Relaxed structures from a DFT study of a vacancy of Se beside a vacancy of Se in the same plane in free-standing monolayer SnSe (puckered)

They can include metastable forms and reference structures, such as a clean host or a free molecule. Learned potentials proposed many of the starting structures, and made any amorphous part.

A slab (Se48Sn50, charge -2), relaxed in HSE06:
98
Lattice="20.9809 0 0 0 22.5508 0 0 0 19" pbc="T T F"
Se 2.094 20.641 7.8
Sn 4.232 0.009 7.874
Sn 20.939 0.016 7.88
Se 2.091 2.904 7.904
Sn 0.004 18.076 7.943
Sn 4.184 18.072 7.939
Se 6.327 20.711 8.034
Se 18.843 20.717 8.041
Sn 4.284 4.585 8.132
Sn 20.882 4.589 8.13
Sn 4.222 13.538 8.1
Sn 20.945 13.538 8.101
Se 2.093 16.187 8.133
Sn 8.386 18.1 8.092
Sn 12.584 18.111 8.108
Sn 16.784 18.103 8.096
Sn 12.584 0.028 8.182
Sn 8.427 0.082 8.168
Sn 16.74 0.084 8.17
Sn 4.212 9.086 8.212
Sn 20.954 9.088 8.213
Sn 8.43 13.6 8.18
Sn 12.584 13.637 8.228
Sn 16.738 13.601 8.183
Se 6.287 16.208 8.219
Se 10.448 16.195 8.249
Se 18.882 16.211 8.224
Se 10.52 20.693 8.241
Se 14.648 20.693 8.242
Sn 12.583 8.96 8.328
Sn 8.422 9.052 8.312
Sn 16.742 9.054 8.312
Se 2.092 11.689 8.302
Se 6.324 11.688 8.341
Se 18.842 11.688 8.343
Se 14.722 16.197 8.25
Sn 12.582 4.564 8.416
Se 2.092 7.257 8.386
Se 10.524 11.723 8.41
Se 14.645 11.724 8.412
Se 10.425 2.695 8.503
Se 14.74 2.696 8.504
Sn 8.192 4.381 8.498
Sn 16.97 4.385 8.498
Se 10.47 7.093 8.531
Se 14.697 7.092 8.531
Se 6.337 7.232 8.49
Se 18.828 7.234 8.49
Se 6.035 2.501 8.701
Se 19.131 2.503 8.7
Sn 2.085 1.667 10.207
Sn 2.1 20.53 10.427
Se 0.093 18.558 10.583
Se 4.098 18.552 10.578
Se 0.009 14.002 10.739
Se 4.177 14.002 10.738
Se 12.583 18.354 10.73
Se 8.294 18.526 10.741
Se 16.875 18.529 10.745
Sn 6.168 20.491 10.686
Sn 19.002 20.495 10.693
Se 8.46 0.161 10.826
Se 16.705 0.162 10.828
Sn 4.866 1.073 10.753
Sn 20.288 1.087 10.76
Se 0.066 4.968 10.787
Se 4.118 4.964 10.789
Se 8.365 14.03 10.816
Se 16.802 14.032 10.819
Sn 2.094 15.911 10.813
Se 12.583 0.354 10.855
Se 4.203 9.524 10.857
Se 20.963 9.524 10.858
Se 12.584 14.103 10.866
Sn 6.284 15.887 10.889
Sn 18.884 15.888 10.893
Sn 10.517 16.029 10.934
Sn 14.651 16.029 10.935
Sn 10.369 20.42 10.935
Sn 14.798 20.421 10.936
Sn 2.093 6.828 11.049
Se 8.413 9.515 10.952
Se 12.583 9.471 10.956
Se 16.754 9.515 10.953
Sn 2.093 11.375 10.98
Sn 6.305 11.399 11.014
Sn 18.861 11.399 11.015
Sn 10.399 2.115 11.125
Sn 14.765 2.116 11.126
Se 8.32 4.902 11.097
Se 12.582 4.874 11.069
Se 16.846 4.903 11.098
Sn 6.181 6.769 11.145
Sn 18.983 6.772 11.144
Sn 10.503 11.376 11.073
Sn 14.664 11.376 11.074
Sn 10.433 6.725 11.2
Sn 14.732 6.725 11.2

A slab (Se48Sn50, charge +2), relaxed in rev-vdW-DF2:
98
Lattice="21.3365 0 0 0 21.9672 0 0 0 19" pbc="T T F"
Sn 4.45 0.088 7.485
Sn 0.024 4.578 7.809
Se 2.081 2.608 7.935
Se 19.172 2.571 7.933
Sn 17.061 0.068 8.006
Sn 21.188 0.412 7.977
Sn 4.231 4.475 8.042
Sn 17.016 4.52 7.986
Sn 12.826 0.085 8.095
Sn 8.607 0.153 8.109
Sn 8.63 4.544 8.12
Sn 12.849 4.503 8.096
Sn 0 8.893 8.065
Sn 4.281 8.891 8.106
Sn 8.47 8.878 8.142
Sn 17.106 8.91 8.099
Sn 17.029 13.246 8.147
Se 14.936 2.541 8.196
Se 2.11 6.926 8.168
Se 14.919 6.966 8.237
Se 19.178 6.967 8.203
Sn 12.827 8.874 8.153
Sn 0.016 13.273 8.151
Sn 4.26 13.259 8.162
Sn 8.544 13.267 8.164
Sn 12.759 13.318 8.175
Sn 0.018 17.641 8.154
Sn 4.231 17.676 8.246
Sn 8.531 17.711 8.167
Sn 12.818 17.697 8.174
Sn 17.094 17.736 8.168
Se 14.923 20.091 8.246
Se 10.685 2.579 8.251
Se 10.518 6.775 8.279
Se 6.393 6.953 8.276
Se 2.124 11.333 8.287
Se 6.397 11.31 8.302
Se 14.831 11.299 8.293
Se 19.156 11.35 8.256
Se 10.671 11.381 8.315
Se 2.123 15.683 8.339
Se 6.302 15.823 8.341
Se 14.99 15.799 8.335
Se 19.256 15.777 8.314
Se 10.65 20.134 8.285
Se 6.365 20.204 8.255
Se 19.282 20.206 8.268
Se 6.047 2.227 8.357
Se 10.601 15.78 8.362
Se 2.389 21.06 9.139
Sn 1.602 1.568 10.401
Sn 19.606 2.118 10.566
Se 0.007 4.598 10.551
Se 17.125 0.357 10.709
Se 4.204 4.705 10.742
Se 17.117 4.67 10.698
Se 8.574 0.403 10.829
Se 12.829 0.364 10.807
Se 8.323 4.519 10.837
Se 12.832 4.756 10.824
Se 4.225 9.072 10.835
Se 17.045 9.122 10.827
Se 21.31 9.109 10.784
Sn 15.051 2.284 10.918
Sn 19.281 6.548 10.897
Sn 2.132 6.611 10.879
Se 12.704 9.02 10.863
Se 8.537 9.127 10.857
Se 4.266 13.503 10.886
Se 8.509 13.534 10.879
Se 17.03 13.505 10.858
Se 21.296 13.496 10.879
Se 12.797 13.597 10.893
Se 0.081 17.975 10.864
Se 12.81 17.961 10.886
Se 17.178 18.029 10.896
Se 8.421 18.076 10.892
Sn 10.764 2.326 10.977
Sn 6.511 2.354 11.045
Sn 6.266 6.609 10.994
Sn 15.058 6.633 10.962
Sn 10.772 6.693 10.991
Sn 2.113 11.012 11.001
Sn 6.388 11.028 11.019
Sn 10.61 11.043 11.034
Sn 14.963 11.02 11.003
Sn 19.229 11.047 10.978
Sn 19.19 15.415 11.033
Sn 14.916 15.507 11.043
Se 4.231 17.926 10.971
Sn 10.722 19.929 11.012
Sn 14.996 19.945 10.978
Sn 6.427 19.98 10.974
Sn 19.201 19.968 10.96
Sn 2.127 15.406 11.059
Sn 6.391 15.422 11.065
Sn 10.688 15.491 11.067
Sn 2.184 19.661 11.515

A slab (Se48Sn50, charge +1, net moment 1 μB), relaxed in rev-vdW-DF2:
98
Lattice="21.3365 0 0 0 21.9672 0 0 0 19" pbc="T T F"
Sn 4.509 0.342 7.675
Se 6.42 2.597 7.698
Sn 4.185 4.51 7.692
Sn 8.599 0.077 7.809
Sn 17.033 0.095 7.845
Se 2.127 2.51 7.828
Se 19.172 2.587 7.822
Sn 0.023 4.493 7.818
Sn 8.614 4.551 7.824
Sn 12.813 0.098 7.896
Sn 12.815 4.499 7.89
Sn 17.042 4.516 7.862
Sn 4.271 8.894 7.928
Sn 8.51 8.893 7.942
Sn 21.32 8.895 7.94
Se 14.936 2.538 7.979
Se 10.679 2.554 7.961
Se 2.133 6.939 7.969
Se 10.667 6.934 8.038
Se 6.399 6.953 8.005
Se 19.196 6.954 8.038
Sn 12.811 8.866 7.973
Sn 17.088 8.893 7.956
Sn 0.012 13.281 8.032
Sn 4.26 13.279 8.024
Sn 8.547 13.27 8.006
Sn 12.801 13.319 8.023
Sn 17.061 13.275 8.012
Sn 8.51 17.719 8.012
Sn 12.804 17.684 8.01
Sn 17.099 17.725 8.032
Se 10.676 20.103 8.049
Se 6.376 20.18 8.047
Se 19.259 20.17 8.039
Se 14.941 6.932 8.056
Se 2.134 11.346 8.12
Se 6.419 11.337 8.108
Se 19.195 11.333 8.118
Se 10.685 11.37 8.118
Se 14.927 11.387 8.122
Sn 0.064 17.702 8.108
Sn 4.221 17.699 8.102
Se 14.946 20.117 8.069
Se 2.138 15.695 8.213
Se 6.313 15.818 8.168
Se 10.625 15.79 8.166
Se 14.988 15.782 8.16
Se 19.311 15.837 8.18
Sn 21.104 0.304 8.469
Se 2.197 20.754 8.814
Sn 2.812 1.281 10.176
Sn 6.093 2.111 10.329
Se 4.242 4.599 10.42
Se 8.483 0.389 10.508
Sn 19.332 2.163 10.514
Se 0.002 4.663 10.524
Se 8.482 4.654 10.537
Se 12.79 0.378 10.601
Se 17.09 0.396 10.559
Se 17.141 4.623 10.586
Se 12.804 4.715 10.614
Se 4.27 9.092 10.649
Sn 10.621 2.314 10.683
Sn 14.927 2.333 10.703
Sn 6.322 6.544 10.702
Sn 2.119 6.555 10.669
Se 0.015 9.08 10.664
Se 8.552 9.089 10.663
Se 12.81 9.096 10.684
Se 17.045 9.111 10.674
Se 4.29 13.497 10.748
Se 8.534 13.546 10.716
Se 12.804 13.588 10.742
Se 17.088 13.555 10.723
Se 8.443 18.048 10.738
Se 12.794 17.988 10.72
Se 17.139 18.045 10.749
Sn 6.429 19.983 10.749
Sn 10.601 6.61 10.754
Sn 14.985 6.608 10.761
Sn 19.277 6.583 10.754
Sn 2.144 11.007 10.829
Sn 6.394 11.011 10.82
Sn 10.663 11.014 10.828
Sn 14.944 11.029 10.837
Sn 19.213 11.014 10.828
Se 21.318 13.502 10.755
Se 4.244 17.923 10.822
Se 0.049 17.963 10.829
Sn 14.911 19.931 10.799
Sn 10.655 19.958 10.779
Sn 19.177 20.014 10.759
Sn 2.142 15.403 10.925
Sn 6.401 15.437 10.885
Sn 19.215 15.445 10.896
Sn 10.674 15.483 10.872
Sn 14.945 15.501 10.866
Sn 2.154 19.67 11.325

A slab (Se48Sn50), relaxed in rev-vdW-DF2:
98
Lattice="21.3365 0 0 0 21.9672 0 0 0 19" pbc="T T F"
Sn 4.496 0.319 7.705
Sn 4.186 4.513 7.738
Sn 8.592 0.094 7.849
Sn 16.99 0.086 7.84
Se 2.142 2.531 7.848
Se 6.424 2.596 7.757
Sn 12.809 0.099 7.944
Sn 0.017 4.454 7.876
Sn 8.592 4.546 7.884
Sn 17.072 4.499 7.943
Se 19.152 20.056 7.87
Se 14.947 2.533 7.999
Se 10.669 2.56 7.993
Se 19.183 2.557 7.972
Sn 12.811 4.51 7.959
Se 2.134 6.931 8.019
Se 6.392 6.95 8.04
Sn 4.268 8.879 7.964
Sn 8.524 8.899 8.002
Sn 12.817 8.87 8.005
Sn 17.083 8.886 8.017
Sn 21.32 8.877 8.002
Sn 8.54 13.245 8.009
Sn 17.068 13.276 8.041
Sn 8.51 17.715 8.042
Sn 12.784 17.652 8.023
Sn 17.062 17.685 8.048
Se 6.379 20.172 8.047
Sn 21.04 0.158 8.134
Se 10.693 6.923 8.078
Se 14.93 6.937 8.108
Se 19.193 6.946 8.084
Se 2.126 11.339 8.134
Se 6.418 11.312 8.121
Se 10.642 11.344 8.122
Se 19.197 11.322 8.141
Se 14.947 11.386 8.137
Sn 0.008 13.283 8.059
Sn 4.257 13.266 8.057
Sn 12.803 13.321 8.063
Se 14.918 15.712 8.139
Sn 0.079 17.693 8.09
Sn 4.222 17.707 8.115
Se 10.672 20.112 8.058
Se 14.928 20.109 8.078
Se 2.149 15.676 8.2
Se 6.311 15.821 8.16
Se 10.613 15.774 8.17
Se 19.319 15.833 8.163
Se 2.197 20.707 8.779
Sn 2.745 1.217 10.165
Sn 6.01 2.063 10.367
Se 8.474 0.376 10.544
Se 4.251 4.582 10.465
Sn 19.351 20.288 10.545
Se 17.138 0.336 10.558
Se 12.79 0.388 10.64
Sn 19.578 1.795 10.567
Se 0.016 4.637 10.57
Se 8.499 4.676 10.592
Se 17.076 4.68 10.645
Sn 10.636 2.307 10.715
Sn 14.948 2.344 10.713
Se 12.817 4.676 10.678
Sn 2.107 6.521 10.716
Sn 6.322 6.549 10.733
Se 0.009 9.082 10.72
Se 4.266 9.099 10.679
Se 8.551 9.072 10.712
Se 12.805 9.144 10.706
Se 17.045 9.118 10.728
Se 8.515 13.542 10.715
Se 17.112 13.581 10.744
Se 17.045 17.913 10.741
Se 12.78 17.968 10.73
Sn 6.429 19.995 10.748
Sn 19.278 6.545 10.793
Sn 10.599 6.621 10.791
Sn 15.005 6.619 10.824
Sn 2.141 11.014 10.842
Sn 6.399 10.999 10.834
Sn 10.683 11.067 10.84
Se 4.287 13.499 10.773
Se 12.767 13.545 10.761
Se 21.318 13.513 10.773
Se 4.26 17.911 10.83
Se 0.085 17.975 10.796
Se 8.442 18.053 10.762
Sn 14.957 19.841 10.809
Sn 10.652 19.969 10.784
Sn 19.216 11.024 10.851
Sn 14.934 11.058 10.852
Sn 2.13 15.431 10.917
Sn 6.397 15.441 10.876
Sn 10.686 15.445 10.877
Sn 19.214 15.488 10.882
Sn 15.02 15.6 10.863
Sn 2.171 19.672 11.295

A slab (Se48Sn50, charge -1, net moment 1 μB), relaxed in rev-vdW-DF2:
98
Lattice="21.3365 0 0 0 21.9672 0 0 0 19" pbc="T T F"
Se 2.21 20.046 7.905
Se 6.457 20.061 7.926
Sn 8.586 0.081 8.047
Sn 0.008 17.632 8.025
Sn 4.251 17.616 8.005
Sn 0.084 0.064 8.112
Sn 17.083 0.102 8.124
Sn 8.576 17.628 8.147
Se 19.219 20.121 8.149
Sn 4.425 0.039 8.187
Sn 12.814 0.111 8.179
Se 19.248 2.539 8.225
Sn 0.079 4.407 8.198
Sn 12.808 4.49 8.24
Sn 17.102 4.494 8.234
Sn -0.001 13.229 8.188
Sn 4.279 13.23 8.178
Sn 17.062 13.236 8.223
Sn 8.527 13.258 8.24
Se 2.121 15.682 8.17
Se 6.429 15.692 8.201
Se 19.203 15.713 8.222
Sn 12.83 17.65 8.2
Sn 17.092 17.697 8.191
Se 10.676 20.127 8.247
Se 6.341 2.495 8.27
Se 10.654 2.545 8.256
Se 14.95 2.554 8.274
Sn 4.164 4.35 8.32
Sn 8.483 4.457 8.262
Se 19.211 6.92 8.335
Sn 0.008 8.837 8.261
Sn 4.26 8.827 8.28
Sn 8.505 8.823 8.269
Sn 12.786 8.855 8.288
Sn 17.068 8.865 8.25
Se 2.14 11.302 8.304
Se 6.399 11.295 8.328
Se 10.674 11.314 8.347
Se 14.94 11.295 8.338
Se 19.194 11.301 8.318
Sn 12.796 13.262 8.252
Se 10.706 15.688 8.284
Se 14.966 15.748 8.317
Se 14.947 20.129 8.252
Se 2.134 6.906 8.391
Se 6.371 6.878 8.372
Se 10.643 6.89 8.37
Se 14.933 6.903 8.356
Se 2.07 2.383 8.562
Sn 2.043 19.988 10.558
Sn 6.203 20.059 10.611
Se 0.02 17.948 10.732
Se 4.237 17.969 10.699
Se 8.43 0.31 10.764
Se 17.128 0.34 10.83
Sn 5.878 1.566 10.778
Se 8.539 17.896 10.844
Sn 19.269 19.941 10.831
Se 12.8 0.35 10.881
Sn 1.184 1.157 10.865
Sn 19.474 2.163 10.873
Se 17.109 4.675 10.946
Se 21.291 4.686 10.905
Se 0.011 13.548 10.888
Se 12.822 13.547 10.945
Se 4.26 13.552 10.875
Se 8.505 13.57 10.936
Se 17.088 13.555 10.921
Sn 2.142 15.507 10.897
Sn 19.228 15.512 10.937
Sn 6.357 15.56 10.92
Se 12.811 17.955 10.902
Se 17.153 18.003 10.908
Sn 10.58 2.266 10.958
Sn 14.97 2.256 10.982
Se 4.261 4.644 10.998
Se 8.511 4.651 10.96
Se 12.788 4.679 10.956
Sn 19.245 6.627 11.048
Se -0.001 9.14 10.962
Se 4.261 9.117 10.987
Se 8.529 9.131 10.968
Se 12.794 9.126 10.982
Se 17.058 9.124 10.954
Sn 2.133 11.071 11.023
Sn 6.394 11.061 11.043
Sn 19.197 11.051 11.035
Sn 14.932 15.459 11.026
Sn 10.587 15.553 11.009
Sn 10.637 19.83 10.963
Sn 14.966 19.924 10.97
Sn 6.328 6.546 11.089
Sn 2.161 6.554 11.095
Sn 10.603 6.59 11.083
Sn 14.973 6.607 11.063
Sn 10.658 11.066 11.06
Sn 14.912 11.072 11.056

A slab (Se48Sn50, charge -2), relaxed in rev-vdW-DF2:
98
Lattice="21.3365 0 0 0 21.9672 0 0 0 19" pbc="T T F"
Se 2.134 20.008 7.815
Se 2.132 2.653 7.908
Sn 4.311 0.023 7.952
Sn 21.295 0.026 7.953
Sn 0.003 17.616 7.978
Sn 4.264 17.615 7.976
Se 6.437 20.093 7.999
Se 19.168 20.095 8.003
Se 2.133 15.678 8.113
Sn 8.546 0.14 8.195
Sn 17.059 0.141 8.198
Sn 4.303 4.47 8.173
Sn 21.3 4.47 8.175
Sn 4.301 13.216 8.163
Sn 21.302 13.216 8.163
Sn 8.575 13.259 8.225
Sn 17.029 13.259 8.227
Se 6.417 15.7 8.188
Se 10.656 15.704 8.237
Se 14.948 15.704 8.238
Se 19.188 15.701 8.191
Sn 8.562 17.66 8.165
Sn 12.802 17.712 8.187
Sn 17.042 17.661 8.167
Se 10.684 20.116 8.242
Se 14.921 20.116 8.243
Sn 12.802 0.094 8.27
Sn 8.553 8.839 8.345
Sn 17.05 8.839 8.346
Sn 4.274 8.853 8.255
Sn 21.329 8.854 8.255
Se 2.133 11.301 8.258
Se 6.431 11.3 8.302
Se 19.171 11.3 8.303
Sn 12.802 13.287 8.282
Se 10.627 2.556 8.413
Se 14.976 2.556 8.415
Sn 12.802 4.486 8.412
Se 6.438 6.931 8.417
Se 19.165 6.933 8.418
Se 2.133 6.954 8.358
Sn 12.801 8.775 8.357
Se 10.703 11.301 8.358
Se 14.901 11.302 8.359
Sn 8.373 4.343 8.493
Sn 17.229 4.345 8.494
Se 10.633 6.826 8.462
Se 14.971 6.825 8.462
Se 6.185 2.376 8.683
Se 19.419 2.375 8.687
Sn 2.131 1.601 10.349
Sn 2.135 19.979 10.475
Se 0.078 17.985 10.678
Se 4.19 17.983 10.676
Sn 6.271 20.009 10.687
Sn 19.334 20.009 10.691
Sn 2.134 15.514 10.837
Se 8.565 0.176 10.892
Se 17.037 0.175 10.895
Sn 5.033 1.114 10.87
Sn 20.57 1.116 10.874
Se 0.08 4.72 10.873
Se 4.186 4.718 10.872
Se 4.286 9.176 10.947
Se 21.318 9.176 10.948
Se 0.009 13.552 10.856
Se 4.258 13.553 10.855
Se 8.517 13.568 10.911
Se 17.086 13.569 10.913
Sn 6.406 15.503 10.903
Sn 19.198 15.502 10.905
Se 12.801 17.838 10.859
Se 8.464 17.953 10.863
Se 17.139 17.952 10.864
Se 12.801 0.317 10.976
Se 12.802 9.13 11.033
Se 8.551 9.16 11.036
Se 17.052 9.16 11.037
Sn 2.134 11.081 10.98
Sn 6.42 11.104 11.025
Sn 19.184 11.104 11.026
Se 12.801 13.604 10.967
Sn 10.699 15.62 10.967
Sn 14.905 15.621 10.968
Sn 10.544 19.947 10.978
Sn 15.06 19.947 10.98
Sn 10.587 2.185 11.107
Sn 15.016 2.185 11.109
Se 8.485 4.683 11.149
Se 12.801 4.672 11.114
Sn 2.134 6.624 11.079
Sn 6.274 6.587 11.123
Sn 19.329 6.588 11.124
Sn 10.682 11.088 11.074
Sn 14.921 11.088 11.075
Se 17.118 4.684 11.15
Sn 10.598 6.58 11.184
Sn 15.004 6.58 11.185
